Relaxed structures: amorphous Ta74Bi26 oxide

A learned potential made each cell by melting and quenching, and DFT then relaxed it at 0 K.

A cell of the glass, with its volume free (Bi8O67Ta22), relaxed in r2SCAN+rVV10:
97
Lattice="10.995 0 0 0 10.995 0 0 0 10.995" pbc="T T T"
O 5.483 0.973 0.099
O 3.136 5.602 0.05
O 2.794 2.459 0.263
O 5.072 3.557 0.307
O 10.644 2.741 0.597
O 2.985 10.562 0.728
Bi 6.893 2.356 0.907
O 8.853 0.569 0.984
O 4.594 7.53 0.952
Bi 5.226 9.884 0.959
O 10.144 5.219 1.06
Ta 3.254 4.148 1.19
O 8.904 8.698 1.294
O 0.248 0.143 1.643
O 1.583 4.063 2.078
Ta 2.16 0.431 2.26
Ta 10.693 3.785 2.383
Ta 9.555 10.305 2.371
O 3.586 1.69 2.65
O 4.192 4.993 2.557
O 6.571 6.307 2.73
O 7.465 10.331 2.771
O 6.365 1.982 2.86
O 9.672 2.327 2.888
Ta 4.773 6.879 2.89
O 2.777 7.408 2.868
O 10.832 8.864 2.898
Bi 8.58 6.864 3.093
O 2.369 10.028 3.397
O 9.518 4.886 3.458
O 5.285 8.647 3.506
O 1.224 1.436 3.74
Ta 1.377 8.182 3.772
Ta 4.872 2.057 4.117
O 9.578 10.885 4.107
O 5.046 0.108 4.276
O 0.532 6.579 4.289
Ta 6.594 9.893 4.322
O 0.48 3.777 4.489
O 5.592 3.819 4.481
O 7.687 8.344 4.726
Bi 8.727 1.795 4.771
O 4.478 6.431 4.796
O 3.231 2.974 4.975
Ta 10.541 5.271 5.34
O 8.989 6.441 5.277
Ta 1.396 2.136 5.435
Ta 4.342 4.749 5.586
O 1.674 8.641 5.598
O 7.294 10.977 5.767
O 5.401 1.863 6.023
O 10.51 1.594 6.077
O 9.316 3.939 6.131
Bi 3.521 9.958 6.071
O 2.297 0.703 6.216
O 2.568 4.944 6.357
Ta 8.1 7.67 6.592
O 6.267 8.454 6.835
O 9.833 8.498 6.808
O 0.239 5.671 7.045
O 5.269 4.897 7.141
O 8.181 2.022 7.294
Ta 6.435 1.167 7.42
O 0.823 3.125 7.411
O 7.767 6.049 7.445
Bi 0.975 7.96 7.63
O 5.139 10.638 7.58
Ta 9.85 3.003 7.694
Bi 9.653 10.544 7.889
O 2.98 9.117 7.986
Ta 1.982 4.691 8.147
O 0.773 10.035 8.342
O 7.999 8.431 8.519
Ta 6.087 9.232 8.628
O 7.275 10.814 8.624
O 2.772 6.375 8.668
O 5.803 2.357 8.782
O 3.3 3.549 8.838
Bi 6.485 5.296 8.887
O 9.151 4.217 9.033
O 3.431 0.71 9.145
O 9.958 1.589 9.098
O 5.378 7.196 9.149
O 0.68 4.865 9.596
Ta 2.36 10.189 9.628
O 10.377 7.354 9.811
O 4.448 9.362 9.944
Ta 4.194 2.199 9.957
O 9.648 10.029 10.026
Ta 10.002 5.534 10.223
Ta 3.679 7.29 10.193
O 1.099 0.463 10.318
O 2.14 8.378 10.393
Ta 8.678 8.368 10.434
O 8.169 6.413 10.467
O 6.854 9.095 10.568
Ta 10.417 1.041 10.889

A cell of the glass, with its volume free (Bi8O67Ta22), relaxed in r2SCAN+rVV10:
97
Lattice="11.166 0 0 0 11.166 0 0 0 11.166" pbc="T T T"
O 7.466 9.439 0.042
O 6.771 3.234 0.121
O 7.641 6.109 0.226
Ta 1.018 7.736 0.347
O 4.531 9.065 0.41
O 10.811 9.315 0.38
O 3.196 1.042 0.558
O 2.394 3.954 0.73
Ta 6.515 4.77 1.002
O 2.679 7.123 1.333
O 1.985 9.502 1.276
Ta 1.936 2.027 1.37
O 10.937 4.267 1.657
Ta 7.822 9.667 1.829
O 0.726 0.662 1.939
Ta 3.65 8.808 2.149
Ta 0.101 10.031 2.112
O 5.079 4.538 2.301
O 0.237 8.019 2.342
O 6.611 10.952 2.255
O 9.435 10.467 2.406
O 7.577 4.388 2.636
O 4.909 7.44 2.764
O 7.422 8.137 2.797
O 3.966 10.554 2.768
O 2.44 2.56 3.109
Bi 3.224 5.818 3.124
O 5.912 2.077 3.294
Bi 10.027 5.183 3.351
O 0.978 5.886 3.511
O 2.611 8.028 3.737
Ta 5.424 0.248 3.776
Ta 6.149 3.859 3.911
O 0.667 9.847 4.075
O 10.24 3.321 4.28
Ta 0.734 7.67 4.312
Ta 6.224 7.689 4.372
O 9.954 7.843 4.444
O 5.677 9.581 4.447
O 6.093 5.765 4.59
O 4.287 3.768 4.677
O 4 0.934 4.865
Ta 2.964 2.523 4.986
O 1.208 1.083 5.183
O 6.684 0.486 5.299
O 7.037 3.267 5.543
O 1.425 3.675 5.492
O 7.661 7.852 5.533
Ta 10.972 2.295 5.623
O 11.129 6.25 5.713
O 9.41 1.256 5.817
O 4.882 7.782 5.872
O 8.535 5.444 6.048
Ta 1.324 10.292 5.994
O 3.079 6.006 6.08
O 1.161 8.427 6.097
Ta 9.389 7.243 6.216
Ta 7.643 1.374 6.618
O 3.052 10.298 6.641
O 3.19 2.344 6.961
Bi 1.336 5.256 7.048
Bi 5.108 9.721 6.981
O 5.241 4.53 7.146
Ta 7.186 4.671 7.124
O 9.585 8.857 7.072
Ta 4.618 6.376 7.256
O 0.002 2.845 7.44
O 0.251 10.849 7.406
O 8.289 2.984 7.626
O 6.572 6.49 7.557
O 5.93 1.845 7.652
O 8.032 0.094 7.948
O 9.994 6.36 8.095
Ta 4.228 1.79 8.396
O 4.731 8.152 8.452
O 3.453 5.835 8.741
Bi 9.732 10.118 8.754
O 4.579 11.144 8.915
O 7.757 4.84 9.049
O 2.202 1.094 9.05
Ta 0.678 2.11 9.113
O 10.228 1.181 9.436
O 1.518 3.875 9.384
O 8.246 7.812 9.391
O 4.165 3.168 9.703
Ta 9.07 6.189 9.702
Bi 8.398 2.635 9.761
O 9.995 4.135 10.032
O 1.626 8.509 9.98
Ta 3.363 4.797 10.32
Bi 6.181 7.84 10.316
Bi 3.058 10.296 10.374
O 1.662 5.944 10.666
O 10.548 6.45 11.044
O 0.568 2.42 11.112
Ta 0.401 4.52 11.109
O 4.926 5.514 11.076

A cell of the glass, with its volume free (Bi8O72Ta24), relaxed in r2SCAN+rVV10:
104
Lattice="11.4256 0 0 0 11.4256 0 0 0 11.4256" pbc="T T T"
O 6.125 8.043 0.25
Ta 10.141 2.171 0.322
O 0.374 1.328 0.547
Ta 2.291 1.502 0.84
O 1.222 9.091 0.826
O 10.34 3.885 1.031
O 2.144 6.476 0.963
O 7.453 3.892 1.089
O 6.938 0.666 1.314
O 4.222 1.266 1.258
O 2.226 3.306 1.528
Ta 8.759 5.15 1.456
O 10.511 6.674 1.727
Ta 5.079 11.072 1.735
O 9.53 1.105 1.818
O 7.826 6.793 1.79
Ta 2.549 8.252 1.812
O 9.642 9.532 1.896
Ta 6.336 7.82 2.139
O 3.707 9.843 2.09
Ta 8.43 11.014 2.063
O 6.721 9.668 2.216
Bi 5.756 3.105 2.382
O 4.427 7.453 2.501
O 2.081 0.764 2.715
O 5.712 5.252 2.723
Bi 1.222 4.672 2.755
Ta 10.704 8.323 2.906
O 1.295 7.868 3.139
O 9.123 4.696 3.242
O 5.456 0.274 3.532
O 3.004 5.394 3.726
O 8.142 11.266 3.873
O 7.036 2.539 3.997
O 9.366 7.593 3.98
Ta 4.676 6.064 4.086
O 6.57 7.415 4.114
O 3.953 2.582 4.158
O 1.165 3 4.221
O 11.058 9.646 4.178
Ta 2.506 1.418 4.396
Bi 8.644 3.703 5.003
Ta 6.607 0.727 5.081
O 5.335 4.735 5.309
Ta 8.065 7.39 5.427
O 4.141 7.49 5.44
O 0.792 1.023 5.569
O 11.175 4.701 5.552
O 3.025 11.38 5.637
Bi 10.109 10.797 5.71
O 7.912 5.544 5.781
O 8.505 9.301 6.044
O 8.15 1.152 6.126
O 5.525 1.882 6.164
Ta 0.602 2.952 6.168
O 6.194 10.633 6.163
O 2.646 2.585 6.3
Ta 4.39 3.394 6.305
O 9.845 7.015 6.517
O 3.186 5.166 6.611
O 10.334 2.486 6.766
O 1.31 7.231 6.769
O 0.488 10.115 6.846
Ta 3.159 6.918 6.906
O 6.772 7.748 6.861
Ta 11.293 6.001 6.976
Ta 1.794 11.332 7.115
Ta 6.986 9.543 7.539
O 1.009 4.163 7.649
O 1.186 1.546 8.061
O 4.74 3.657 8.101
Bi 8.775 1.733 8.168
O 9.787 11.24 8.334
O 2.542 10.373 8.613
O 7.662 4.076 8.693
O 10.693 5.719 8.704
O 3.663 7.124 8.719
O 8.433 8.939 8.672
Bi 8.362 6.106 8.762
O 5.552 9.11 8.76
O 7.142 11.259 8.824
Ta 1.236 3.062 9.304
O 6.335 6.477 9.391
O 1.357 7.807 9.843
Ta 9.612 9.938 9.817
Bi 5.874 4.074 9.88
O 10.969 2.854 9.975
O 1.83 4.842 9.965
Ta 5.201 7.787 10.081
O 0.091 10.354 10.082
O 5.921 1.93 10.242
Ta 1.834 9.75 10.342
O 2.489 2.31 10.454
Ta 2.607 6.446 10.519
O 10.003 8.25 10.515
Ta 6.867 0.425 10.623
O 8.636 1.655 10.683
O 8.94 5.677 10.922
O 4.39 6.032 10.86
Bi 10.973 6.487 10.972
O 3.452 8.434 11.048
O 8.506 10.598 11.22
O 5.508 10.676 11.271
O 2.492 11.201 11.324

A cell of the glass, with its volume free (Bi8O67Ta22), relaxed in r2SCAN+rVV10:
97
Lattice="11.0961 0 0 0 11.0961 0 0 0 11.0961" pbc="T T T"
O 10.921 8.383 0.119
Bi 2.044 8.509 0.123
O 4.481 7.03 0.277
O 8.61 9.584 0.303
O 2.419 1.693 0.351
O 0.831 10.6 0.663
Bi 7.616 0.916 0.762
O 7.264 6.948 0.882
O 10.588 3.051 1.009
Ta 0.716 1.452 1.126
Ta 7.822 4.999 1.067
O 3.936 10.855 1.071
Ta 10.211 9.818 1.238
O 9.724 0.614 1.418
O 7.811 3.154 1.542
Bi 0.751 4.842 1.471
O 9.613 5.882 1.591
Ta 5.561 6.985 1.803
O 6.252 5.212 2.297
O 5.844 8.791 2.362
O 6.149 0.514 2.516
O 1.617 2.865 2.463
O 1.021 7.145 2.56
O 3.183 9.027 2.688
O 9.957 8.803 2.816
Ta 4.739 10.336 2.767
O 0.766 0.642 2.913
O 4.156 6.693 3.213
Ta 10.022 6.918 3.244
O 10.832 4.98 3.472
Bi 6.204 2.837 3.635
O 8.261 6.801 3.738
O 3.472 0.743 3.826
Ta 2.363 7.768 3.799
Ta 1.849 1.727 4.033
O 4.386 3.939 4.072
O 1.194 9.14 4.449
O 2.168 5.743 4.498
O 4.921 9.939 4.668
Ta 4.143 5.537 4.962
O 1.468 3.297 5.116
O 10.701 6.866 5.074
O 5.799 1.431 5.222
O 7.497 3.471 5.244
Ta 0.506 4.884 5.235
Bi 7.136 7.85 5.295
O 0.807 0.787 5.413
O 5.816 6.208 5.446
O 3.24 7.631 5.61
Ta 4.454 0.35 5.797
O 10.043 3.939 5.878
O 9.935 9.336 6.012
Ta 0.721 10.084 6.006
O 3.283 1.871 6.329
O 3.981 4.623 6.636
O 2.637 10.196 6.565
O 8.694 1.191 6.739
Ta 8.579 3.093 6.675
O 8.536 6.911 6.657
O 7.381 9.582 6.899
O 0.615 5.772 6.969
Ta 10.301 7.403 7.067
O 0.962 8.39 7.106
O 5.178 10.876 7.377
Ta 2.976 8.412 7.524
Ta 8.976 10.482 7.516
O 10.916 10.915 7.702
Ta 3.782 3.124 7.751
O 4.869 8.377 7.831
O 5.576 2.324 8.013
O 7.59 3.991 8.063
Bi 0.887 1.676 8.24
O 10.097 2.989 8.282
O 2.044 3.865 8.279
O 2.851 6.608 8.278
O 9.558 8.764 8.418
Ta 6.214 9.74 8.582
Ta 1.229 5.592 8.948
O 10.622 6.567 8.852
O 3.201 1.489 9.004
O 7.848 10.788 9.03
O 4.61 4.182 9.249
O 2.532 9.173 9.221
Ta 6.424 3.264 9.431
Bi 5.137 6.429 9.37
O 6.801 8.109 9.429
O 5.17 10.573 9.941
O 8.078 2.315 10.089
O 11.065 1.524 10.22
Ta 9.894 3.206 10.174
O 0.426 4.32 10.162
Bi 8.922 7.67 10.241
O 8.957 4.808 10.548
Ta 4.043 0.91 10.628
O 6.501 4.834 10.632
O 1.755 6.418 10.581
O 5.499 2.067 10.871

A cell of the glass, with its volume free (Bi8O72Ta24), relaxed in r2SCAN+rVV10:
104
Lattice="11.5675 0 0 0 11.5675 0 0 0 11.5675" pbc="T T T"
O 6.438 5.348 0.082
O 4.929 0.329 0.177
Ta 0.369 5.445 0.249
O 6.501 9.184 0.187
Ta 6.397 7.252 0.535
O 10.039 0.577 0.713
Ta 3.35 1.224 0.933
O 11.352 3.853 1.014
Ta 6.338 10.802 1.036
O 3.509 8.914 1.126
O 8.332 6.883 1.287
O 8.646 4.194 1.378
O 11.03 6.794 1.592
O 1.447 1.59 1.751
O 1.575 5.416 1.972
O 2.689 11.183 2.03
O 7.972 10.78 2.087
O 4.311 2.005 2.214
O 5.852 7.222 2.266
O 5.202 10.476 2.481
Ta 9.57 0.126 2.553
O 11.309 10.716 2.592
O 8.561 1.759 2.779
Bi 0.697 3.351 2.853
Ta 9.375 6.729 2.858
Ta 3.521 9.506 2.949
Ta 8.189 3.605 3.145
Ta 0.816 6.759 3.136
O 2.117 8.054 3.056
Ta 1.174 0.223 3.229
O 6.398 3.541 3.221
O 11.015 1.51 3.406
O 10.731 5.296 3.563
O 8.197 5.507 3.741
O 10.839 7.861 3.83
O 8.424 8.116 3.86
Bi 4.421 3.216 4.09
O 2.204 1.659 4.243
O 4.045 5.966 4.201
O 4.551 8.668 4.239
O 2.205 10.326 4.246
Bi 5.961 7.032 4.438
O 9.472 11.293 4.49
O 9.359 3.257 4.798
O 1.293 6.007 4.849
O 5.342 1.51 4.973
O 0.449 0.158 5.252
Ta 10.035 1.345 5.358
Ta 9.621 8.456 5.4
O 0.135 2.658 5.684
Ta 3.059 6.587 5.668
O 5.488 4.372 5.816
Bi 10.695 4.745 5.822
O 8.092 1.386 5.961
O 11.136 9.39 6.045
O 2.213 8.356 6.107
Ta 1.335 10.063 6.119
Ta 1.792 1.658 6.179
O 9.688 6.839 6.199
O 3.252 2.776 6.337
Ta 6.348 1.035 6.435
O 6.07 10.709 6.43
O 4.665 7.297 6.512
O 8.275 9.18 6.538
O 2.564 11.539 6.645
O 2.992 5.257 6.932
O 10.381 0.788 7.116
Ta 4.571 3.998 7.37
O 5.705 2.382 7.716
O 10.094 3.534 7.8
Bi 4.06 8.848 7.89
Ta 7.253 10.017 7.9
O 1.115 1.909 8.132
O 1.201 9.981 8.07
O 6.907 0.298 8.39
Ta 10.613 2.022 8.632
O 5.304 5.152 8.662
O 6.08 8.849 8.669
O 3.279 3.384 8.906
O 8.697 9.976 9.188
O 3.192 7.348 9.254
O 9.028 1.333 9.544
Ta 1.393 10.729 9.794
O 11.132 11.44 9.778
Bi 6.907 1.868 9.895
O 3.244 9.924 9.915
Ta 1.852 2.726 9.961
Bi 9.664 8.037 9.976
O 8.131 3.793 10.089
O 11.507 2.58 10.215
Bi 3.927 5.405 10.256
O 1.443 4.617 10.415
O 7.883 6.989 10.428
O 2.157 0.78 10.531
Ta 9.444 11.245 10.763
O 10.242 5.775 10.879
Ta 2.854 8.337 11.038
O 1.068 9.381 11.007
O 7.543 0.18 11.232
O 4.667 7.289 11.237
Ta 8.355 5.129 11.28
O 3.053 2.853 11.518
O 1.691 6.93 11.463
O 9.672 9.498 11.49

A cell of the glass, with its volume free (Bi8O67Ta22), relaxed in r2SCAN+rVV10:
97
Lattice="11.2525 0 0 0 11.2525 0 0 0 11.2525" pbc="T T T"
Ta 0.229 9.551 0.043
O 6.834 9.6 0.325
O 7.123 3.954 0.429
Bi 2.553 5.416 0.528
O 10.82 0.073 0.665
O 1.927 1.538 0.759
Bi 8.384 0.33 1.127
O 10.351 5.689 1.114
O 6.876 6.524 1.095
Ta 7.936 8.253 1.1
O 9.648 9.07 1.1
O 6.401 1.259 1.152
Ta 5.673 3.065 1.306
O 4.396 4.57 1.34
Ta 0.001 1.797 1.395
O 4.243 9.315 1.67
O 1.296 9.422 1.721
O 9.444 2.074 1.918
Ta 4.792 11.159 1.857
O 2.881 7.034 2.149
O 4.283 1.861 2.153
O 0.624 3.514 2.348
Ta 10.712 4.941 2.744
Ta 2.769 8.749 2.805
O 7.752 8.258 2.938
O 0.636 0.893 3.027
O 6.347 3.954 3
Bi 5.477 6.007 2.979
O 6.232 10.668 2.962
O 3.287 11.01 3.165
O 9.046 4.627 3.488
Bi 10.973 10.017 3.582
Bi 2.498 1.706 3.697
O 0.408 6.118 3.776
O 6.937 1.676 4.104
Ta 7.832 3.333 4.343
O 1.329 8.738 4.25
O 3.95 8.212 4.408
O 9.865 8.056 4.5
O 8.765 10.891 4.453
O 6.93 6.331 4.655
O 4.153 5.406 4.755
Ta 6.749 11.114 4.802
Ta 7.933 7.847 4.909
O 9.439 2.384 4.963
O 6.72 9.206 5.226
Ta 0.075 7.152 5.527
O 4.98 11.172 5.516
O 11.24 11.222 5.457
Ta 3.691 6.894 5.684
Ta 9.591 0.698 5.879
O 2.533 1.324 5.921
O 7.431 3.953 5.968
O 1.911 6.74 6.14
O 10.375 5.796 6.19
O 7.542 0.47 6.495
O 8.372 7.839 6.8
Ta 3.975 0.747 6.872
O 5.268 2.23 6.883
O 11.037 8.583 6.87
O 4.652 7.104 7.335
O 9.592 10.699 7.515
O 9.481 1.798 7.589
Bi 9.141 4.003 7.602
O 3.264 10.451 7.767
O 0.055 3.589 7.919
Ta 9.478 8.773 8.054
O 4.286 4.325 8.189
Bi 1.168 10.674 8.264
Ta 8.072 0.581 8.531
O 7.39 2.511 8.624
O 3.846 1.591 8.728
Ta 5.494 2.797 8.669
O 10.129 7.094 8.78
O 7.768 9.693 8.796
O 6.114 0.404 8.868
Ta 4.857 5.995 8.877
O 1.497 1.383 9.341
O 6.313 4.65 9.303
Ta 0.782 3.22 9.554
O 10.476 9.532 9.638
Bi 5.765 9.665 9.64
O 6.34 6.978 9.698
O 9.059 4.902 9.905
O 0.698 5.152 10.027
O 3.622 6.366 10.199
O 8.62 0.697 10.297
O 1.706 10.124 10.265
O 2.56 3.494 10.374
Ta 10.533 6.319 10.43
Ta 3.172 1.569 10.591
O 4.916 2.648 10.69
Ta 7.428 5.552 10.678
O 10.891 2.767 10.934
O 8.707 7.144 10.921
O 0.469 7.62 11.105
O 4.272 0.08 11.192
